Relaxed surfaces of HgSn9Se18 (R-3m)

Miller indices refer to the conventional cell with roughly a = 11.5 Å, c = 19.9 Å. A slab's termination, or an adsorbate's site, needn't be the most stable one. Unless it was free, the lattice is the bulk crystal's, which may come from another functional.

A (0001) slab (4 Hg, 72 Se and 36 Sn atoms), relaxed in r2SCAN+rVV10:
112
Lattice="11.5516 0 0 0 20.0079 0 0 0 27.3963" pbc="T T F"
Hg 0 0.014 5.95
Se 1.922 1.114 8.813
Se 9.63 1.114 8.813
Se 0 4.384 8.782
Se 1.98 7.815 8.779
Se 5.776 7.805 8.82
Se 9.571 7.815 8.779
Se 3.868 11.109 8.818
Se 7.684 11.109 8.818
Se 5.776 14.391 8.776
Se 0 17.795 8.809
Se 3.793 17.825 8.778
Se 7.758 17.825 8.778
Se 5.776 1.137 8.865
Se 3.868 4.442 8.864
Se 7.683 4.442 8.864
Se 0 11.138 8.859
Se 1.909 14.443 8.858
Se 9.642 14.443 8.858
Sn 0 6.672 10.209
Sn 5.776 16.68 10.204
Sn 0 0.005 10.403
Sn 3.82 0.02 10.391
Sn 7.731 0.02 10.391
Sn 1.923 3.305 10.391
Sn 9.628 3.305 10.391
Sn 3.88 6.695 10.387
Sn 7.672 6.695 10.387
Sn 1.958 10.022 10.384
Sn 5.776 10.008 10.426
Sn 9.594 10.022 10.384
Sn 3.854 13.307 10.383
Sn 7.697 13.307 10.383
Sn 1.897 16.696 10.386
Sn 9.655 16.696 10.386
Sn 5.776 3.341 10.471
Sn 0 13.342 10.464
Se 1.934 5.558 11.938
Se 9.618 5.558 11.938
Se 0 8.906 11.934
Se 3.842 15.561 11.933
Se 7.709 15.561 11.933
Se 5.776 18.909 11.939
Se 0 2.219 11.976
Se 3.837 2.221 12.009
Se 7.715 2.221 12.009
Se 5.776 5.585 12.005
Se 3.849 8.897 11.983
Se 7.702 8.897 11.983
Se 1.943 12.221 12
Se 5.776 12.234 11.981
Se 9.609 12.221 12
Se 0 15.58 12.003
Se 1.917 18.904 11.974
Se 9.634 18.904 11.974
Hg 0 6.675 13.7
Hg 5.776 16.667 13.696
Se 1.939 1.114 15.387
Se 5.776 1.116 15.42
Se 9.612 1.114 15.387
Se 3.859 4.438 15.422
Se 7.693 4.438 15.422
Se 5.776 7.762 15.393
Se 0 11.109 15.415
Se 3.833 11.122 15.396
Se 7.718 11.122 15.396
Se 1.927 14.445 15.413
Se 9.625 14.445 15.413
Se 0 17.758 15.391
Se 0 4.433 15.457
Se 1.934 7.782 15.463
Se 9.618 7.782 15.463
Se 5.776 14.437 15.462
Se 3.842 17.784 15.458
Se 7.709 17.784 15.458
Sn 5.776 10.001 16.933
Sn 0 20.002 16.925
Sn 3.852 0.029 17.005
Sn 7.699 0.029 17.005
Sn 1.955 3.314 17.005
Sn 5.776 3.33 16.993
Sn 9.596 3.314 17.005
Sn 3.879 6.646 17.011
Sn 7.673 6.646 17.011
Sn 1.922 10.036 17.014
Sn 9.63 10.036 17.014
Sn 0 13.334 16.97
Sn 3.818 13.321 17.012
Sn 7.734 13.321 17.012
Sn 1.896 16.647 17.009
Sn 9.656 16.647 17.009
Sn 0 6.663 17.193
Sn 5.776 16.67 17.188
Se 0 2.198 18.531
Se 3.867 8.899 18.538
Se 7.685 8.899 18.538
Se 5.776 12.205 18.537
Se 1.908 18.9 18.532
Se 9.644 18.9 18.532
Se 3.854 2.22 18.583
Se 7.698 2.22 18.583
Se 1.982 5.518 18.618
Se 5.776 5.548 18.587
Se 9.569 5.518 18.618
Se 0 8.952 18.62
Se 1.908 12.234 18.579
Se 9.644 12.234 18.579
Se 0 15.538 18.577
Se 3.795 15.528 18.617
Se 7.756 15.528 18.617
Se 5.776 18.958 18.615
Hg 5.776 3.321 21.446

A (01-12) slab (3 Hg, 54 Se and 27 Sn atoms), relaxed in r2SCAN+rVV10 with the first 28 atoms held:
84
Lattice="9.3535 0 0 0 11.5516 0 0 0 36.9502" pbc="T T F"
Se 6.751 5.776 15.675
Se 6.719 1.993 15.782
Se 6.719 9.558 15.782
Sn 0.245 5.776 15.968
Sn 0.072 1.931 16.131
Sn 0.072 9.621 16.131
Se 2.77 1.923 16.573
Se 2.876 5.776 16.575
Se 2.77 9.629 16.573
Se 9.122 0 18.042
Se 9.142 3.84 18.026
Se 9.142 7.712 18.026
Sn 2.456 0 18.475
Sn 2.456 3.861 18.475
Hg 7.133 5.776 18.475
Sn 2.456 7.69 18.475
Se 5.144 0 18.908
Se 5.124 3.84 18.924
Se 5.124 7.712 18.924
Se 2.143 1.923 20.377
Se 2.036 5.776 20.375
Se 2.143 9.629 20.377
Sn 4.841 1.931 20.82
Sn 4.841 9.621 20.82
Sn 4.668 5.776 20.982
Se 7.547 1.993 21.168
Se 7.547 9.558 21.168
Se 7.515 5.776 21.275
Se 1.877 1.952 7.616
Se 1.877 9.599 7.616
Se 1.706 5.776 7.686
Sn 2.15 0 9.317
Sn 2.264 3.854 9.331
Sn 2.264 7.698 9.331
Hg 8.435 0 9.491
Se 4.81 0 9.723
Se 4.866 3.853 9.72
Se 4.866 7.699 9.72
Se 1.844 1.935 11.287
Se 1.883 5.776 11.307
Se 1.844 9.617 11.287
Sn 4.522 1.921 11.639
Sn 4.554 5.776 11.645
Sn 4.522 9.63 11.639
Se 7.27 5.776 11.932
Se 7.247 1.898 11.962
Se 7.247 9.654 11.962
Se 4.323 3.85 13.535
Se 4.323 7.702 13.535
Se 4.28 0 13.55
Sn 7.036 3.821 13.812
Sn 7.036 7.73 13.812
Sn 6.965 0 13.934
Se 0.316 0 14.237
Se 0.398 3.788 14.165
Se 0.398 7.764 14.165
Se 4.596 0 22.713
Se 4.514 3.788 22.785
Se 4.514 7.764 22.785
Sn 7.302 0 23.016
Sn 7.23 3.821 23.138
Sn 7.23 7.73 23.138
Se 0.633 0 23.4
Se 0.59 3.85 23.415
Se 0.59 7.702 23.415
Se 7.02 1.898 24.988
Se 6.996 5.776 25.018
Se 7.02 9.654 24.988
Sn 0.39 1.921 25.312
Sn 0.359 5.776 25.305
Sn 0.39 9.63 25.312
Se 3.03 5.776 25.643
Se 3.069 1.935 25.664
Se 3.069 9.617 25.664
Se 0.103 0 27.227
Se 0.047 3.853 27.23
Se 0.047 7.699 27.23
Hg 5.831 0 27.459
Sn 2.762 0 27.633
Sn 2.648 3.854 27.619
Sn 2.648 7.698 27.619
Se 3.036 1.952 29.334
Se 3.206 5.776 29.264
Se 3.036 9.599 29.334

A (10-14) slab (3 Hg, 54 Se and 27 Sn atoms), relaxed in r2SCAN+rVV10:
84
Lattice="11.5516 0 0 0 14.8636 0 0 0 27.8949" pbc="T T F"
Hg 5.776 6.298 7.284
Se 1.927 0.076 7.46
Se 5.776 0.052 7.511
Se 9.625 0.076 7.46
Se 0 11.775 8.558
Se 3.864 11.755 8.639
Se 7.688 11.755 8.639
Sn 0 1.636 8.729
Sn 3.85 1.614 8.76
Sn 7.702 1.614 8.76
Se 1.93 3.347 9.077
Se 5.776 3.325 9.128
Se 9.622 3.347 9.077
Sn 1.92 13.37 9.628
Sn 9.632 13.37 9.628
Sn 5.776 13.357 9.718
Se 1.975 8.548 9.932
Se 9.577 8.548 9.932
Se 5.776 8.575 9.964
Se 0 0.064 10.822
Sn 0 10.187 10.779
Se 3.828 0.062 10.862
Se 7.724 0.062 10.862
Sn 3.881 10.232 10.918
Sn 7.67 10.232 10.918
Se 0 5.56 11.483
Se 3.869 5.553 11.476
Se 7.682 5.553 11.476
Se 1.942 11.898 11.907
Se 9.609 11.898 11.907
Se 5.776 11.902 11.976
Sn 1.955 7.235 12.341
Sn 9.596 7.235 12.341
Sn 5.776 7.253 12.388
Se 1.924 2.625 13.092
Se 5.776 2.629 13.075
Se 9.628 2.625 13.092
Se 0 8.92 13.25
Se 3.847 8.941 13.291
Se 7.704 8.941 13.291
Sn 0 4.34 13.947
Sn 3.85 4.34 13.947
Sn 7.702 4.34 13.947
Hg 0 11.772 13.947
Se 0 14.625 14.644
Se 3.847 14.603 14.604
Se 7.704 14.603 14.604
Se 1.924 6.055 14.803
Se 5.776 6.051 14.82
Se 9.628 6.055 14.803
Sn 5.776 1.428 15.507
Sn 1.955 1.446 15.554
Sn 9.596 1.446 15.554
Se 5.776 11.643 15.919
Se 1.942 11.646 15.988
Se 9.609 11.646 15.988
Se 0 3.121 16.412
Se 3.869 3.127 16.419
Se 7.682 3.127 16.419
Se 3.828 8.619 17.033
Se 7.724 8.619 17.033
Sn 3.881 13.312 16.977
Sn 7.67 13.312 16.977
Se 0 8.616 17.073
Sn 0 13.358 17.116
Se 5.776 0.106 17.931
Se 1.975 0.133 17.963
Se 9.577 0.133 17.963
Sn 5.776 10.188 18.177
Sn 1.92 10.175 18.267
Sn 9.632 10.175 18.267
Se 1.93 5.333 18.818
Se 9.622 5.333 18.818
Se 5.776 5.356 18.767
Sn 3.85 7.066 19.135
Sn 7.702 7.066 19.135
Sn 0 7.045 19.166
Se 0 11.769 19.337
Se 3.864 11.79 19.256
Se 7.688 11.79 19.256
Se 1.927 8.604 20.435
Se 5.776 8.629 20.384
Se 9.625 8.604 20.435
Hg 5.776 2.382 20.611

A (0001) slab (2 Hg, 36 Se and 18 Sn atoms), relaxed in r2SCAN+rVV10 with the first 22 atoms held:
56
Lattice="11.5516 0 0 -5.7758 10.004 0 0 0 25.7664" pbc="T T F"
Sn 0 6.669 10.182
Sn -1.915 3.335 10.419
Sn 1.915 3.335 10.419
Sn 5.776 3.335 10.419
Sn -3.845 6.679 10.419
Sn 3.845 6.679 10.419
Sn -1.931 9.995 10.419
Sn 1.931 9.995 10.419
Sn 0 0 10.656
Se 3.853 2.225 11.995
Se 7.698 2.225 11.995
Se -1.936 5.552 11.969
Se 1.936 5.552 11.969
Se 5.776 5.555 11.995
Se 0 8.905 11.969
Se 0 2.302 12.068
Se -3.782 8.853 12.068
Se 3.782 8.853 12.068
Hg 0 6.669 13.698
Se 5.776 1.033 15.328
Se 3.782 4.486 15.328
Se 7.769 4.486 15.328
Hg 0 0 5.983
Se 0 4.371 8.785
Se -1.99 7.818 8.785
Se 1.99 7.818 8.785
Se 1.872 1.081 8.934
Se 5.776 1.106 8.857
Se 9.68 1.081 8.934
Se 3.846 4.449 8.857
Se 7.706 4.449 8.857
Se 5.776 7.842 8.934
Se 1.94 1.12 15.358
Se 9.611 1.12 15.358
Se 0 4.444 15.447
Se -1.927 7.782 15.447
Se 1.927 7.782 15.447
Se 5.776 7.764 15.358
Sn 5.776 3.335 16.798
Sn 0 0 16.897
Sn 3.853 0.036 16.976
Sn 7.698 0.036 16.976
Sn 1.957 3.319 16.976
Sn 9.594 3.319 16.976
Sn 3.88 6.649 16.976
Sn 7.672 6.649 16.976
Sn 0 6.669 17.187
Se 0 2.203 18.504
Se 3.902 2.253 18.495
Se 7.65 2.253 18.495
Se 5.776 5.498 18.495
Se -3.868 8.902 18.504
Se 3.868 8.902 18.504
Se -1.987 5.522 18.594
Se 1.987 5.522 18.594
Se 0 8.964 18.594

A (21-34) slab (4 Hg, 72 Se and 36 Sn atoms), relaxed in r2SCAN+rVV10 with the first 43 atoms held:
112
Lattice="9.3535 0 0 4.9126 27.0287 0 0 0 26.5596" pbc="T T F"
Se 7.547 16.616 11.066
Se 2.876 7.591 11.172
Se 12.257 25.607 11.187
Se 4.257 0.986 11.423
Se 9.142 9.999 11.408
Se 4.498 18.99 11.529
Sn 2.456 10.214 11.803
Sn 7.205 19.225 11.794
Sn 6.888 1.301 11.942
Se 0.382 1.453 12.192
Se 5.124 10.465 12.176
Se 9.903 19.461 12.169
Se 11.497 12.858 12.422
Se 6.902 21.867 12.426
Se 6.719 3.947 12.457
Sn 9.426 4.074 12.788
Hg 7.133 8.577 12.796
Sn 4.841 13.081 12.805
Sn 9.589 22.092 12.796
Se 7.547 13.208 13.135
Se 2.77 4.297 13.171
Se 12.277 22.317 13.167
Se 9.142 6.689 13.417
Se 4.531 15.701 13.401
Se 9.276 24.722 13.424
Sn 7.378 15.853 13.651
Sn 2.456 6.941 13.79
Sn 11.974 24.959 13.799
Se 5.327 25.194 14.064
Se 5.124 7.156 14.185
Se 10.009 16.169 14.17
Se 2.036 9.564 14.421
Se 6.922 18.577 14.405
Se 6.719 0.539 14.527
Sn 9.426 0.773 14.792
Sn 9.589 18.791 14.801
Sn 4.668 9.879 14.94
Se 2.77 1.01 15.167
Se 7.515 10.031 15.19
Se 12.257 19.043 15.173
Se 9.122 3.416 15.424
Se 9.276 21.435 15.42
Se 4.498 12.524 15.455
Se 4.852 25.875 6.546
Se 11.824 14.575 7.149
Se 7.86 23.405 7.335
Sn 7.301 7.929 7.542
Se 2.516 1.224 7.689
Se 11.774 19.341 7.813
Se 7.084 10.534 7.857
Sn 6.965 25.72 7.928
Se 9.931 8.125 8.1
Sn 12.127 16.843 8.113
Se 5.335 17.119 8.296
Se 10.1 26.034 8.263
Hg 12.654 25.704 8.437
Se 4.682 4.25 8.835
Sn 4.749 1.631 8.93
Sn 9.354 10.848 8.938
Sn 4.732 19.741 9.048
Se 2.669 11.007 9.058
Se 7.442 19.924 9.142
Se 7.437 1.86 9.299
Se 4.501 22.298 9.315
Se 9.066 13.343 9.501
Sn 11.65 13.627 9.727
Sn 7.102 22.54 9.737
Sn 7.014 4.489 9.923
Se 9.727 4.662 10.1
Se 5.055 13.751 10.148
Se 6.826 7.152 10.245
Se 9.854 22.718 10.214
Se 6.816 25.23 10.492
Sn 9.591 7.324 10.587
Se 11.5 16.268 10.568
Sn 9.55 25.308 10.811
Sn 4.87 16.33 10.863
Sn 2.451 3.628 15.806
Sn 7.185 12.672 15.78
Sn 11.937 21.672 15.782
Se 10.012 12.836 16.119
Se 5.132 3.829 16.246
Se 6.977 15.33 16.343
Se 5.226 21.902 16.341
Se 11.605 24.329 16.342
Se 2.193 6.184 16.601
Sn 4.835 6.532 16.697
Sn 4.966 24.551 16.835
Sn 9.744 15.462 16.88
Hg 6.419 17.916 17.024
Se 9.093 0.205 17.362
Se 2.904 15.803 17.433
Se 9.239 18.149 17.436
Se 4.46 9.129 17.509
Se 7.519 24.717 17.452
Sn 2.454 0.224 17.61
Sn 7.23 9.215 17.675
Sn 11.984 18.368 17.674
Se 7.096 6.626 17.929
Se 9.83 9.181 18.279
Sn 9.587 11.691 18.409
Se 11.514 21.001 18.413
Se 2.189 2.795 18.47
Se 7.007 11.725 18.606
Sn 4.828 3.221 18.897
Se 4.727 0.486 19.028
Se 4.918 18.588 18.951
Sn 4.75 21.466 19.008
Hg 11.544 25.864 19.018
Se 8.892 14.88 19.353
Se 13.509 24.378 19.445
Se 10.506 13.374 20.077

A (10-11) slab (4 Hg, 72 Se and 36 Sn atoms), relaxed in r2SCAN+rVV10:
112
Lattice="9.3535 0 0 -4.9126 18.1723 0 0 0 32.1148" pbc="T T F"
Hg 1.682 1.31 5.856
Se 4.993 1.462 8.145
Se 2.597 4.496 8.138
Se 0.221 7.518 8.1
Se -2.123 10.565 8.143
Se 2.47 16.62 8.121
Se 4.862 13.607 8.156
Sn 2.535 1.988 8.843
Se -0.239 2.284 8.881
Sn 0.181 5.053 8.927
Sn -2.174 8.079 8.93
Se 4.411 8.35 8.873
Sn 4.814 11.121 8.908
Se 2.035 11.396 8.871
Sn 2.438 14.154 8.937
Sn 0.057 17.158 8.934
Se -2.741 17.401 8.882
Se 6.775 5.32 8.962
Se -0.337 14.417 8.956
Se 2.636 2.071 11.477
Sn -0.085 2.374 11.544
Se 0.308 5.112 11.541
Se -2.089 8.172 11.544
Sn 4.514 8.439 11.543
Se 4.873 11.163 11.521
Sn 2.143 11.467 11.544
Se 0.131 17.261 11.548
Sn -2.623 17.529 11.545
Se 2.537 14.202 11.551
Sn 6.94 5.446 11.651
Se 1.819 8.772 11.724
Sn -0.188 14.538 11.651
Se 4.033 17.848 11.74
Se 6.6 2.763 11.865
Se 4.253 5.756 11.856
Se -0.526 11.854 11.851
Se -2.876 14.843 11.861
Se 0.203 2.6 14.262
Se 7.213 5.664 14.343
Se 4.804 8.659 14.26
Se 2.423 11.696 14.262
Se 0.083 14.748 14.344
Se -2.338 17.753 14.264
Sn 1.987 8.902 14.44
Sn 4.207 17.989 14.445
Sn 6.902 2.962 14.587
Sn 4.513 5.999 14.584
Sn -0.231 12.046 14.58
Sn -2.615 15.09 14.583
Se 6.489 0.284 14.846
Se 4.242 3.33 14.844
Se 1.815 6.232 14.844
Se -0.649 9.37 14.84
Se 4.037 15.322 14.843
Se -2.89 12.418 14.85
Hg 2.221 1.75 16.063
Hg 4.441 10.822 16.051
Se 0.198 0.155 17.265
Se 7.311 3.202 17.274
Se 4.847 6.341 17.271
Se 2.42 9.243 17.271
Se 0.172 12.289 17.269
Se -2.288 15.423 17.272
Sn 6.892 0.527 17.535
Sn 2.148 6.573 17.531
Sn -0.24 9.61 17.528
Sn 4.364 15.655 17.531
Sn 4.674 3.671 17.675
Sn -2.459 12.755 17.669
Se -0.552 6.909 17.772
Se 1.665 15.997 17.771
Se 4.238 0.877 17.853
Se 1.858 3.913 17.855
Se 6.459 9.972 17.852
Se 4.087 12.992 17.851
Se 0.061 9.81 20.249
Se 7.188 0.719 20.264
Se 2.408 6.816 20.258
Se 4.625 15.902 20.253
Se 4.842 3.8 20.39
Se -2.284 12.896 20.375
Sn -0.279 7.127 20.463
Sn 1.937 16.207 20.464
Sn 4.518 1.106 20.571
Se 1.788 1.409 20.594
Sn 2.148 4.134 20.572
Se -0.603 4.4 20.571
Se 6.353 7.46 20.574
Sn -2.607 10.199 20.571
Se 4.025 10.502 20.638
Sn 4.372 13.216 20.57
Se 1.618 13.484 20.567
Se -0.788 16.543 20.563
Se 4.626 1.177 23.244
Sn 1.847 1.452 23.207
Se 2.25 4.222 23.242
Sn -0.518 4.493 23.185
Se -0.114 7.253 23.153
Sn 6.48 7.52 23.187
Se -2.454 10.289 23.233
Se 4.489 13.344 23.233
Sn 1.692 13.587 23.181
Se 2.086 16.328 23.159
Sn -0.69 16.591 23.178
Sn 4.126 10.585 23.272
Se 8.785 2.008 23.972
Se 6.44 5.055 24.015
Se 4.064 8.077 23.977
Se 1.668 11.111 23.97
Se -0.721 14.125 23.993
Se -3.114 17.138 23.959
Hg 4.98 11.262 26.259

A (11-23) slab (3 Hg, 54 Se and 27 Sn atoms), relaxed in r2SCAN+rVV10 with the first 31 atoms held:
84
Lattice="9.3535 0 0 -2.2205 18.6932 0 0 0 27.1265" pbc="T T F"
Sn 7.378 4.323 11.318
Sn 0.236 10.618 11.474
Sn 2.447 16.912 11.631
Se 0.656 4.551 11.88
Se 2.924 10.78 11.876
Se 5.294 17.022 11.903
Se 6.922 6.89 12.499
Se -0.077 13.113 12.516
Se 4.498 0.747 12.564
Sn 7.205 0.82 12.911
Sn 0.236 7.038 12.923
Sn 2.62 13.287 12.923
Se 5.327 13.476 13.223
Se 0.549 0.979 13.325
Se 2.903 7.227 13.332
Hg 4.913 5.264 13.642
Se 6.922 3.301 13.952
Se -0.077 9.549 13.959
Se 2.278 15.745 14.06
Sn 0.236 3.489 14.36
Sn 2.62 9.708 14.372
Sn 4.985 15.934 14.36
Se 5.327 9.78 14.719
Se 2.903 3.638 14.784
Se -1.671 16.107 14.768
Se -0.184 5.977 15.403
Se 2.31 12.199 15.38
Se 4.681 18.441 15.407
Sn 5.158 12.309 15.652
Sn -1.985 18.603 15.809
Sn 2.447 6.205 15.966
Sn 2.616 2.724 7.014
Sn 4.906 8.988 7.05
Se 5.275 2.799 7.581
Se 2.54 5.324 7.599
Se 7.584 9.095 7.593
Se 4.792 11.56 7.751
Se 0.334 15.412 7.778
Se 6.999 18.198 7.813
Hg 6.528 15.902 8.553
Sn 4.781 5.264 8.757
Se 7.464 5.501 8.836
Sn 7.048 11.467 8.864
Sn -0.024 17.77 8.921
Se 0.351 11.794 8.954
Se 2.758 17.872 9.064
Se 2.22 1.677 9.593
Se 4.568 7.82 9.581
Sn 4.88 1.648 9.985
Sn 7.217 7.958 9.982
Se 6.714 13.912 10.025
Sn 0.132 14.262 10.099
Se 7.565 1.796 10.403
Se 0.543 8.126 10.43
Se 2.826 14.437 10.504
Se 4.511 4.141 11.083
Se 6.865 10.391 11.227
Se -0.252 16.756 11.33
Se 7.86 12.497 15.925
Se 2.969 0.136 16.066
Se 5.344 6.351 16.252
Se 4.776 14.81 16.773
Se -0.099 2.387 16.851
Se 2.276 8.718 16.867
Sn 7.466 14.915 17.179
Se 0.887 15.335 17.206
Sn 2.568 2.535 17.282
Sn 5.016 8.937 17.387
Se 5.359 2.523 17.743
Se 7.583 8.888 17.822
Se 4.81 11.442 18.17
Sn 7.69 11.404 18.335
Se 7.24 17.41 18.323
Sn 4.943 4.969 18.375
Sn 0.529 17.711 18.42
Se 2.345 5 18.45
Hg 1.174 13.321 18.63
Se 0.739 11.028 19.348
Se 7.339 13.759 19.5
Se 2.742 17.605 19.623
Se 2.218 1.426 19.679
Se 4.199 7.973 19.777
Sn 4.855 1.463 20.331
Se 5.802 6.379 20.296

A (10-11) slab (2 Hg, 36 Se and 18 Sn atoms), relaxed in r2SCAN+rVV10 with the first 22 atoms held:
56
Lattice="9.3535 0 0 -2.2205 9.0862 0 0 0 30.9069" pbc="T T F"
Se -1.806 8.761 11.772
Se 2.77 2.724 11.874
Se 5.144 5.749 11.874
Se -0.211 2.627 14.277
Se 2.143 5.661 14.292
Se 4.531 8.668 14.277
Sn -1.975 8.894 14.464
Sn 2.456 2.96 14.579
Sn 4.841 5.997 14.579
Se 2.876 0.276 14.85
Se 5.124 3.321 14.848
Se 7.547 6.227 14.85
Hg 7.133 1.743 16.057
Se 9.142 0.166 17.266
Se 2.036 3.21 17.265
Se 4.498 6.346 17.265
Sn 2.456 0.526 17.535
Sn 7.205 6.575 17.535
Sn 4.668 3.679 17.651
Se 5.124 0.859 17.837
Se 7.515 3.905 17.837
Se 0.549 6.912 17.823
Hg 7.74 1.267 5.857
Se 4.402 1.432 8.12
Se 6.787 4.47 8.12
Se -0.181 7.485 8.078
Sn 6.849 1.966 8.84
Se 0.264 2.258 8.898
Sn -0.152 5.023 8.912
Se 2.62 5.286 8.937
Sn 2.218 8.041 8.912
Se 5.003 8.293 8.898
Se 6.721 2.066 11.471
Se -0.271 5.106 11.522
Se 2.109 8.137 11.522
Sn 0.088 2.371 11.565
Sn 2.46 5.412 11.622
Sn 4.851 8.438 11.565
Se 2.163 0.74 20.259
Se 6.928 6.81 20.259
Se 4.517 3.797 20.369
Sn 0.257 7.141 20.497
Sn 4.84 1.102 20.554
Se 7.57 1.4 20.597
Sn 7.212 4.123 20.554
Se 0.601 4.413 20.582
Se 2.989 7.454 20.582
Se 4.71 1.196 23.226
Sn 7.49 1.463 23.211
Se 7.089 4.227 23.226
Sn 0.508 4.499 23.195
Se 0.106 7.26 23.175
Sn 2.883 7.524 23.195
Se 0.552 2.018 23.985
Se 2.909 5.059 24.017
Se 5.304 8.071 23.985

A (10-10) slab (4 Hg, 72 Se and 36 Sn atoms), relaxed in r2SCAN+rVV10 with the first 46 atoms held:
112
Lattice="11.5516 0 0 0 19.6744 0 0 0 29.8796" pbc="T T F"
Se 0 1.729 12.725
Se 0 8.262 12.74
Se 3.84 8.287 12.743
Se 7.712 8.287 12.743
Se 0 14.746 12.658
Se 3.853 14.82 12.736
Se 7.698 14.82 12.736
Se 3.782 1.63 12.777
Se 7.769 1.63 12.777
Se 1.993 4.928 13.809
Se 9.558 4.928 13.809
Se 1.936 17.945 13.842
Se 9.616 17.945 13.842
Se 5.776 17.971 13.846
Se 5.776 4.829 13.861
Se 1.923 11.413 13.85
Se 9.629 11.413 13.85
Se 5.776 11.486 13.927
Hg 0 0 14.96
Sn 3.845 3.279 14.951
Sn 7.706 3.279 14.951
Sn 0 3.516 14.96
Sn 0 9.837 14.96
Sn 3.861 9.837 14.96
Sn 7.69 9.837 14.96
Sn 0 16.158 14.96
Sn 3.845 16.395 14.97
Sn 7.706 16.395 14.97
Se 5.776 8.188 15.993
Se 1.936 1.729 16.078
Se 5.776 1.703 16.075
Se 9.616 1.729 16.078
Se 1.923 8.262 16.07
Se 9.629 8.262 16.07
Se 1.993 14.746 16.111
Se 9.558 14.746 16.111
Se 5.776 14.845 16.059
Se 3.782 18.045 17.144
Se 7.769 18.045 17.144
Se 3.853 4.855 17.185
Se 7.698 4.855 17.185
Se 0 11.413 17.18
Se 3.84 11.387 17.177
Se 7.712 11.387 17.177
Se 0 17.945 17.196
Se 0 4.928 17.262
Hg 0 14.024 6.418
Se 5.776 17.347 6.873
Se 1.944 17.45 6.931
Se 9.608 17.45 6.931
Se 5.776 11.177 6.995
Se 1.88 11.397 6.96
Se 9.671 11.397 6.96
Sn 0 16.405 8.312
Sn 0 10.327 8.424
Sn 3.745 10.381 8.418
Sn 7.806 10.381 8.418
Sn 3.858 16.504 8.399
Sn 7.693 16.504 8.399
Se 1.924 8.525 9.289
Se 9.628 8.525 9.289
Se 5.776 8.586 9.337
Se 1.953 14.768 9.433
Se 9.598 14.768 9.433
Se 5.776 14.802 9.468
Hg 5.776 6.152 9.994
Se 3.962 4.233 10.131
Se 7.59 4.233 10.131
Se 0 4.635 10.249
Se 0 17.941 10.504
Se 3.854 18.004 10.558
Se 7.698 18.004 10.558
Se 0 11.599 10.689
Se 3.837 11.615 10.707
Se 7.714 11.615 10.707
Sn 1.874 3.431 11.632
Sn 9.677 3.431 11.632
Sn 1.917 16.352 11.605
Sn 9.634 16.352 11.605
Sn 1.912 9.87 11.666
Sn 5.776 9.947 11.734
Sn 9.639 9.87 11.666
Sn 5.776 16.385 11.656
Sn 5.776 3.159 11.791
Sn 1.92 9.717 18.24
Sn 5.776 9.702 18.235
Sn 9.631 9.717 18.24
Sn 5.776 16.532 18.222
Sn 1.924 3.193 18.279
Sn 5.776 3.163 18.253
Sn 9.628 3.193 18.279
Sn 1.943 16.4 18.274
Sn 9.609 16.4 18.274
Se 3.879 14.826 19.317
Se 7.673 14.826 19.317
Se 0 14.783 19.365
Se 3.841 8.664 19.635
Se 7.711 8.664 19.635
Se 0 2.217 19.725
Se 3.846 2.229 19.732
Se 7.706 2.229 19.732
Se 0 8.836 19.747
Hg 5.776 12.095 20.317
Se 1.921 18.011 20.441
Se 5.776 18.036 20.45
Se 9.631 18.011 20.441
Sn 0 16.308 21.502
Sn 3.846 16.318 21.487
Sn 7.705 16.318 21.487
Se 5.776 15.37 22.945
Se 1.934 15.416 22.991
Se 9.617 15.416 22.991

A (02-21) slab (3 Hg, 54 Se and 27 Sn atoms), relaxed in r2SCAN+rVV10 with the first 40 atoms held:
84
Lattice="11.5516 0 0 -5.7758 13.5335 0 0 0 30.1932" pbc="T T F"
Sn 1.915 4 11.894
Sn 5.776 4 11.894
Sn 9.637 4 11.894
Se -3.782 9.041 11.988
Se 3.782 9.041 11.988
Se 0 9.124 12.062
Se 0 5.343 13.301
Se 3.853 5.253 13.358
Se 7.698 5.253 13.358
Sn 5.776 10.126 13.451
Sn -1.931 10.358 13.501
Sn 1.931 10.358 13.501
Se 5.776 1.926 13.657
Se 1.936 1.951 13.66
Se 9.616 1.951 13.66
Hg 0 0 14.318
Se -3.84 11.582 14.975
Se 0 11.608 14.978
Se 3.84 11.582 14.975
Sn 3.845 3.176 15.135
Sn 7.706 3.176 15.135
Sn 0 3.408 15.184
Se 5.776 8.19 15.334
Se -1.923 8.28 15.277
Se 1.923 8.28 15.277
Se 5.776 4.409 16.573
Se 1.993 4.493 16.647
Se 9.558 4.493 16.647
Sn -3.861 9.534 16.741
Sn 0 9.534 16.741
Sn 3.861 9.534 16.741
Se 3.782 1.042 16.836
Se 7.769 1.042 16.836
Se 0 1.125 16.91
Se 5.776 10.878 18.149
Se -1.923 10.787 18.205
Se 1.923 10.787 18.205
Sn 5.776 2.126 18.299
Sn 1.931 2.359 18.348
Sn 9.621 2.359 18.348
Se 5.776 4.229 7.076
Se 1.928 4.271 7.08
Se 9.623 4.271 7.08
Hg 0 7.854 7.783
Se -1.898 10.499 8.631
Se 1.898 10.499 8.631
Se 5.776 10.665 8.648
Sn 3.853 4.726 8.742
Sn 7.699 4.726 8.742
Sn 0 4.911 8.713
Se -1.96 6.121 10.238
Se 1.96 6.121 10.238
Se 5.776 6.099 10.195
Sn -3.81 11.058 10.306
Sn 0 11.077 10.317
Sn 3.81 11.058 10.306
Se 3.853 2.708 10.441
Se 7.699 2.708 10.441
Se 0 2.791 10.395
Se 5.776 12.418 11.746
Se -1.931 12.457 11.726
Se 1.931 12.457 11.726
Se 0 7.427 18.43
Se 3.87 7.453 18.479
Se 7.682 7.453 18.479
Se 0 3.642 19.824
Se 3.898 3.573 19.754
Se 7.654 3.573 19.754
Sn -1.927 8.798 19.91
Sn 1.927 8.798 19.91
Sn 5.776 8.85 19.936
Se 1.915 0.239 20.036
Se 9.637 0.239 20.036
Se 5.776 0.15 20.093
Hg 5.776 6.012 21.392
Sn 0 1.61 21.499
Sn 3.84 1.599 21.496
Sn 7.711 1.599 21.496
Se -3.831 9.489 21.54
Se 3.831 9.489 21.54
Se 0 9.23 21.593
Se 5.776 2.161 23.134
Se 1.929 2.088 23.172
Se 9.623 2.088 23.172
